Relaxed crystal structures

V4SiC2 (Cmcm), relaxed in r2SCAN:
{"group": "Cmcm", "cell": {"a": 3.036, "b": 9.735, "c": 10.282}, "sites": [["V", "4a", 0, 0, 0], ["V", "4c", 0, 0.4183, 0.25], ["V", "8f", 0, 0.2633, 0.6079], ["Si", "4c", 0, 0.108, 0.25], ["C", "8f", 0, 0.3642, 0.0609]]}

V4GaC3 (P63/mmc), relaxed in r2SCAN:
{"group": "P6_3/mmc", "cell": {"a": 2.916, "c": 22.451}, "sites": [["V", "4e", 0, 0, 0.1557], ["V", "4f", "1/3", "2/3", 0.0549], ["Ga", "2c", "1/3", "2/3", 0.25], ["C", "2a", 0, 0, 0], ["C", "4f", "1/3", "2/3", 0.6088]]}

V4SiC2 (P63/mmc), relaxed in r2SCAN:
{"group": "P6_3/mmc", "cell": {"a": 2.907, "c": 20.972}, "sites": [["V", "4f", "1/3", "2/3", 0.0522], ["V", "4f", "1/3", "2/3", 0.6597], ["Si", "2c", "1/3", "2/3", 0.25], ["C", "4e", 0, 0, 0.105]]}
